Relaxed structures: Pnnm CuSe2(010) on Fm-3m CaF2(111)

4 cells of CuSe2(010) on 6 of CaF2(111), with [001] along [10-1]; the film is strained by +2.7% and −0.4% in the plane and −1.2% along its normal. The learned potential PET-MAD placed the film on the substrate, for up to three pairs of terminations. DFT then relaxed up to 6 Å on each side of the interface, with the rest of the substrate held and the rest of the film rigid, and the same atoms of each slab alone.

The strained slab of Pnnm CuSe2(010) alone (16 Cu and 32 Se atoms), relaxed in r2SCAN+rVV10:
48
Lattice="3.8374 0 0 0 19.9395 0 0 0 24" pbc="T T F"
Se 0.938 2.154 6.634
Se 0.939 7.139 6.633
Se 0.94 12.125 6.634
Se 0.94 17.11 6.635
Cu 2.857 0.815 7.519
Cu 2.857 5.8 7.518
Cu 2.859 10.785 7.518
Cu 2.858 15.77 7.52
Se 0.938 4.191 7.83
Se 0.94 9.176 7.829
Se 0.939 14.161 7.83
Se 0.938 19.146 7.83
Se 2.859 1.777 9.797
Se 2.859 6.761 9.797
Se 2.86 11.746 9.797
Se 2.859 16.732 9.798
Cu 0.939 3.31 10.441
Cu 0.94 8.294 10.441
Cu 0.941 13.279 10.441
Cu 0.94 18.264 10.443
Se 2.858 4.835 11.118
Se 2.859 9.82 11.118
Se 2.86 14.805 11.118
Se 2.858 19.79 11.119
Se 0.943 2.343 12.845
Se 0.943 7.328 12.845
Se 0.943 12.312 12.845
Se 0.943 17.297 12.845
Cu 2.86 0.806 13.572
Cu 2.86 5.791 13.572
Cu 2.86 10.776 13.572
Cu 2.86 15.761 13.572
Se 0.94 4.257 14.19
Se 0.94 9.241 14.19
Se 0.94 14.226 14.19
Se 0.94 19.211 14.19
Se 2.859 1.668 16.088
Se 2.859 6.653 16.088
Se 2.859 11.638 16.088
Se 2.859 16.622 16.088
Cu 0.942 3.325 16.448
Cu 0.942 8.31 16.448
Cu 0.942 13.295 16.448
Cu 0.942 18.28 16.448
Se 2.859 4.659 17.346
Se 2.859 9.644 17.346
Se 2.859 14.629 17.346
Se 2.859 19.613 17.346
